Relaxed surfaces of TiHf5N6 (P-3m1)

Miller indices refer to the conventional cell with roughly a = 3.2 Å, c = 15.9 Å. A slab's termination, or an adsorbate's site, needn't be the most stable one. Unless it was free, the lattice is the bulk crystal's, which may come from another functional.

A (10-10) slab (15 Hf, 18 N and 3 Ti atoms), relaxed in r2SCAN:
36
Lattice="3.1584 0 0 0 15.8488 0 0 0 25.941" pbc="T T F"
N 0 12.004 7.922
Hf 1.579 10.62 8.582
Hf 1.579 13.391 8.627
N 0 9.222 9.265
N 0 14.687 9.414
Hf 1.579 8.075 10.309
N 1.579 11.968 10.324
Ti 1.579 15.705 10.458
N 0 6.617 11.039
N 0 1.224 11.103
Hf 0 10.538 11.263
Hf 0 13.372 11.296
Hf 1.579 2.399 11.933
Hf 1.579 5.425 11.961
N 1.579 9.273 12.143
N 1.579 14.574 12.203
N 0 3.925 12.855
Ti 0 0 12.97
Hf 0 7.924 12.97
N 0 11.924 13.086
N 1.579 1.275 13.738
N 1.579 6.576 13.798
Hf 1.579 10.424 13.98
Hf 1.579 13.45 14.008
Hf 0 2.477 14.645
Hf 0 5.311 14.678
N 0 14.624 14.838
N 0 9.231 14.902
Ti 1.579 0.144 15.483
N 1.579 3.88 15.617
Hf 1.579 7.774 15.632
N 0 1.162 16.527
N 0 6.627 16.676
Hf 1.579 2.458 17.314
Hf 1.579 5.229 17.359
N 0 3.844 18.018

A (10-10) slab with CO added as an adsorbate (1 C, 30 Hf, 36 N, 1 O and 6 Ti atoms), relaxed in r2SCAN with the first 56 atoms held:
74
Lattice="6.3168 0 0 0 15.8488 0 0 0 25.941" pbc="T T F"
N 0 12.004 6.672
N 3.158 12.004 6.672
Hf 1.579 10.62 7.332
Hf 4.738 10.62 7.332
Hf 1.579 13.391 7.377
Hf 4.738 13.391 7.377
N 0 9.222 8.015
N 3.158 9.222 8.015
N 0 14.687 8.164
N 3.158 14.687 8.164
Hf 1.579 8.075 9.059
Hf 4.738 8.075 9.059
N 1.579 11.968 9.074
N 4.738 11.968 9.074
Ti 1.579 15.705 9.208
Ti 4.738 15.705 9.208
N 0 6.617 9.789
N 3.158 6.617 9.789
N 0 1.224 9.853
N 3.158 1.224 9.853
Hf 0 10.538 10.013
Hf 3.158 10.538 10.013
Hf 0 13.372 10.046
Hf 3.158 13.372 10.046
Hf 1.579 2.399 10.683
Hf 4.738 2.399 10.683
Hf 1.579 5.425 10.711
Hf 4.738 5.425 10.711
N 1.579 9.273 10.893
N 4.738 9.273 10.893
N 1.579 14.574 10.953
N 4.738 14.574 10.953
N 0 3.925 11.605
N 3.158 3.925 11.605
Ti 0 0 11.72
Ti 3.158 0 11.72
Hf 0 7.924 11.72
Hf 3.158 7.924 11.72
N 0 11.924 11.836
N 3.158 11.924 11.836
N 1.579 1.275 12.488
N 4.738 1.275 12.488
N 1.579 6.576 12.548
N 4.738 6.576 12.548
Hf 1.579 10.424 12.73
Hf 4.738 10.424 12.73
Hf 1.579 13.45 12.758
Hf 4.738 13.45 12.758
Hf 0 2.477 13.395
Hf 3.158 2.477 13.395
Hf 0 5.311 13.428
Hf 3.158 5.311 13.428
N 0 14.624 13.588
N 3.158 14.624 13.588
N 0 9.231 13.652
N 3.158 9.231 13.652
Ti 1.575 0.134 14.22
Ti 4.752 0.134 14.224
N 1.557 3.867 14.371
N 4.76 3.852 14.383
Hf 1.58 7.768 14.38
Hf 4.74 7.765 14.383
N 6.309 1.202 15.217
N 3.176 1.138 15.292
N 3.163 6.645 15.445
N 6.312 6.597 15.415
Hf 1.651 2.404 16.099
Hf 1.624 5.246 16.054
Hf 4.686 5.228 16.066
Hf 4.676 2.36 16.179
N 3.152 3.855 16.726
N 0.008 3.938 16.99
C 0.175 2.781 17.717
O 5.42 2.176 18.148

A (10-10) slab with CO added as an adsorbate (1 C, 30 Hf, 36 N, 1 O and 6 Ti atoms), relaxed in r2SCAN with the first 56 atoms held:
74
Lattice="6.3168 0 0 0 15.8488 0 0 0 25.941" pbc="T T F"
N 0 12.004 6.672
N 3.158 12.004 6.672
Hf 1.579 10.62 7.332
Hf 4.738 10.62 7.332
Hf 1.579 13.391 7.377
Hf 4.738 13.391 7.377
N 0 9.222 8.015
N 3.158 9.222 8.015
N 0 14.687 8.164
N 3.158 14.687 8.164
Hf 1.579 8.075 9.059
Hf 4.738 8.075 9.059
N 1.579 11.968 9.074
N 4.738 11.968 9.074
Ti 1.579 15.705 9.208
Ti 4.738 15.705 9.208
N 0 6.617 9.789
N 3.158 6.617 9.789
N 0 1.224 9.853
N 3.158 1.224 9.853
Hf 0 10.538 10.013
Hf 3.158 10.538 10.013
Hf 0 13.372 10.046
Hf 3.158 13.372 10.046
Hf 1.579 2.399 10.683
Hf 4.738 2.399 10.683
Hf 1.579 5.425 10.711
Hf 4.738 5.425 10.711
N 1.579 9.273 10.893
N 4.738 9.273 10.893
N 1.579 14.574 10.953
N 4.738 14.574 10.953
N 0 3.925 11.605
N 3.158 3.925 11.605
Ti 0 0 11.72
Ti 3.158 0 11.72
Hf 0 7.924 11.72
Hf 3.158 7.924 11.72
N 0 11.924 11.836
N 3.158 11.924 11.836
N 1.579 1.275 12.488
N 4.738 1.275 12.488
N 1.579 6.576 12.548
N 4.738 6.576 12.548
Hf 1.579 10.424 12.73
Hf 4.738 10.424 12.73
Hf 1.579 13.45 12.758
Hf 4.738 13.45 12.758
Hf 0 2.477 13.395
Hf 3.158 2.477 13.395
Hf 0 5.311 13.428
Hf 3.158 5.311 13.428
N 0 14.624 13.588
N 3.158 14.624 13.588
N 0 9.231 13.652
N 3.158 9.231 13.652
C 6.099 11.911 13.536
Ti 1.563 0.136 14.226
Ti 4.748 0.14 14.228
O 1.03 11.915 14.178
N 1.578 3.879 14.367
N 4.737 3.88 14.367
Hf 1.569 7.784 14.373
Hf 4.744 7.781 14.373
N 3.158 1.158 15.274
N 6.314 1.163 15.271
N 3.159 6.639 15.423
N 6.315 6.634 15.423
Hf 1.58 2.465 16.062
Hf 4.735 2.467 16.064
Hf 1.579 5.231 16.105
Hf 4.737 5.23 16.108
N 0 3.847 16.765
N 3.158 3.846 16.764

A (10-10) slab with CO added as an adsorbate (1 C, 30 Hf, 36 N, 1 O and 6 Ti atoms), relaxed in r2SCAN with the first 56 atoms held:
74
Lattice="6.3168 0 0 0 15.8488 0 0 0 25.941" pbc="T T F"
N 0 12.004 6.672
N 3.158 12.004 6.672
Hf 1.579 10.62 7.332
Hf 4.738 10.62 7.332
Hf 1.579 13.391 7.377
Hf 4.738 13.391 7.377
N 0 9.222 8.015
N 3.158 9.222 8.015
N 0 14.687 8.164
N 3.158 14.687 8.164
Hf 1.579 8.075 9.059
Hf 4.738 8.075 9.059
N 1.579 11.968 9.074
N 4.738 11.968 9.074
Ti 1.579 15.705 9.208
Ti 4.738 15.705 9.208
N 0 6.617 9.789
N 3.158 6.617 9.789
N 0 1.224 9.853
N 3.158 1.224 9.853
Hf 0 10.538 10.013
Hf 3.158 10.538 10.013
Hf 0 13.372 10.046
Hf 3.158 13.372 10.046
Hf 1.579 2.399 10.683
Hf 4.738 2.399 10.683
Hf 1.579 5.425 10.711
Hf 4.738 5.425 10.711
N 1.579 9.273 10.893
N 4.738 9.273 10.893
N 1.579 14.574 10.953
N 4.738 14.574 10.953
N 0 3.925 11.605
N 3.158 3.925 11.605
Ti 0 0 11.72
Ti 3.158 0 11.72
Hf 0 7.924 11.72
Hf 3.158 7.924 11.72
N 0 11.924 11.836
N 3.158 11.924 11.836
N 1.579 1.275 12.488
N 4.738 1.275 12.488
N 1.579 6.576 12.548
N 4.738 6.576 12.548
Hf 1.579 10.424 12.73
Hf 4.738 10.424 12.73
Hf 1.579 13.45 12.758
Hf 4.738 13.45 12.758
Hf 0 2.477 13.395
Hf 3.158 2.477 13.395
Hf 0 5.311 13.428
Hf 3.158 5.311 13.428
N 0 14.624 13.588
N 3.158 14.624 13.588
N 0 9.231 13.652
N 3.158 9.231 13.652
Ti 1.579 0.14 14.229
Ti 4.738 0.13 14.227
N 4.737 3.906 14.312
N 1.579 3.862 14.361
Hf 1.579 7.767 14.38
Hf 4.738 7.759 14.385
N 0.02 1.164 15.235
N 3.138 1.164 15.235
N 3.161 6.611 15.414
N 6.314 6.611 15.414
Hf 1.579 2.433 16.085
Hf 1.579 5.206 16.104
Hf 4.737 5.161 16.086
Hf 4.737 2.34 16.215
N 0.001 3.839 16.748
N 3.157 3.839 16.748
C 4.737 0.944 17.979
O 4.737 0.198 18.852
